Relaxed crystal structures

YNiIn2 (Cmcm), relaxed in PBE:
{"group": "Cmcm", "cell": {"a": 4.339, "b": 10.519, "c": 7.378}, "sites": [["Y", "4c", 0, 0.0677, 0.25], ["Ni", "4c", 0, 0.7873, 0.25], ["In", "8f", 0, 0.3563, 0.0492]]}

YNiAl4 (Cmcm), relaxed in PBE:
{"group": "Cmcm", "cell": {"a": 4.064, "b": 15.415, "c": 6.642}, "sites": [["Y", "4c", 0, 0.1174, 0.25], ["Ni", "4c", 0, 0.7734, 0.25], ["Al", "8f", 0, 0.3112, 0.053], ["Al", "4c", 0, 0.9237, 0.25], ["Al", "4b", 0, 0.5, 0]]}

YMg2Ni (Cmcm), relaxed in PBE:
{"group": "Cmcm", "cell": {"a": 4.047, "b": 9.969, "c": 8.287}, "sites": [["Y", "4c", 0, 0.0617, 0.25], ["Ni", "4c", 0, 0.7641, 0.25], ["Mg", "8f", 0, 0.349, 0.0557]]}

YNiAl4Ge2 (R-3m), relaxed in PBE:
{"group": "R-3m", "cell": {"a": 4.098, "c": 30.985}, "sites": [["Y", "3a", 0, 0, 0], ["Ni", "3b", 0, 0, 0.5], ["Ge", "6c", 0, 0, 0.277], ["Al", "6c", 0, 0, 0.4226], ["Al", "6c", 0, 0, 0.1892]]}

YNiAl4Si2 (R-3m), relaxed in PBE:
{"group": "R-3m", "cell": {"a": 4.068, "c": 30.649}, "sites": [["Y", "3a", 0, 0, 0], ["Ni", "3b", 0, 0, 0.5], ["Si", "6c", 0, 0, 0.2765], ["Al", "6c", 0, 0, 0.4211], ["Al", "6c", 0, 0, 0.1901]]}

Li3YNiSi2 (P4/nmm), relaxed in PBE:
{"group": "P4/nmm", "origin": 2, "cell": {"a": 4.013, "c": 15.056}, "sites": [["Si", "2a", 0.75, 0.25, 0], ["Ni", "2c", 0.25, 0.25, 0.0775], ["Si", "2c", 0.25, 0.25, 0.2304], ["Y", "2c", 0.25, 0.25, 0.8447], ["Li", "4f", 0.75, 0.25, 0.3403], ["Li", "2c", 0.25, 0.25, 0.4905]]}

Li4YNiSi3 (P4/nmm), relaxed in PBE:
{"group": "P4/nmm", "origin": 2, "cell": {"a": 3.957, "c": 17.962}, "sites": [["Ni", "2a", 0.75, 0.25, 0], ["Si", "2c", 0.25, 0.25, 0.0682], ["Si", "2c", 0.25, 0.25, 0.1999], ["Y", "2c", 0.25, 0.25, 0.866], ["Li", "4f", 0.75, 0.25, 0.2912], ["Li", "2c", 0.25, 0.25, 0.3948], ["Si", "2c", 0.25, 0.25, 0.6042], ["Li", "2b", 0.75, 0.25, 0.5]]}

Li4YNiSi2 (R-3m), relaxed in PBE:
{"group": "R-3m", "cell": {"a": 4.281, "c": 24.452}, "sites": [["Y", "3a", 0, 0, 0], ["Ni", "3b", 0, 0, 0.5], ["Si", "6c", 0, 0, 0.4069], ["Li", "6c", 0, 0, 0.1291], ["Li", "6c", 0, 0, 0.2389]]}

Li2YNiAl2 (Cmcm), relaxed in PBE:
{"group": "Cmcm", "cell": {"a": 3.973, "b": 16.507, "c": 6.969}, "sites": [["Y", "4c", 0, 0.1338, 0.25], ["Ni", "4c", 0, 0.7637, 0.25], ["Al", "8f", 0, 0.3079, 0.0586], ["Li", "4c", 0, 0.9143, 0.25], ["Li", "4b", 0, 0.5, 0]]}

YMg3NiSi2 (P4/nmm), relaxed in PBE:
{"group": "P4/nmm", "origin": 2, "cell": {"a": 4.139, "c": 15.33}, "sites": [["Ni", "2a", 0.75, 0.25, 0], ["Si", "2c", 0.25, 0.25, 0.07], ["Si", "2c", 0.25, 0.25, 0.2256], ["Y", "2c", 0.25, 0.25, 0.8507], ["Mg", "4f", 0.75, 0.25, 0.3396], ["Mg", "2c", 0.25, 0.25, 0.5033]]}

YNiAl5Si (R3m), relaxed in PBE:
{"group": "R3m", "cell": {"a": 4.084, "c": 31.524}, "sites": [["Y", "3a", 0, 0, 0], ["Si", "3a", 0, 0, 0.7211], ["Al", "3a", 0, 0, 0.4174], ["Al", "3a", 0, 0, 0.8051], ["Ni", "3a", 0, 0, 0.494], ["Al", "3a", 0, 0, 0.1858], ["Al", "3a", 0, 0, 0.5699], ["Al", "3a", 0, 0, 0.2727]]}

YAl3Si (P3m1), relaxed in PBE:
{"group": "P3m1", "cell": {"a": 4.248, "c": 6.792}, "sites": [["Y", "1a", 0, 0, 0], ["Si", "1b", "1/3", "2/3", 0.2466], ["Al", "1c", "2/3", "1/3", 0.3553], ["Al", "1b", "1/3", "2/3", 0.6362], ["Al", "1c", "2/3", "1/3", 0.7457]]}

YNiSi3 (Cmmm), relaxed in PBE:
{"group": "Cmmm", "cell": {"a": 3.944, "b": 21.031, "c": 3.962}, "sites": [["Y", "4j", 0, 0.3309, 0.5], ["Ni", "4i", 0, 0.11, 0], ["Si", "4j", 0, 0.0561, 0.5], ["Si", "4i", 0, 0.2178, 0], ["Si", "4i", 0, 0.4439, 0]]}
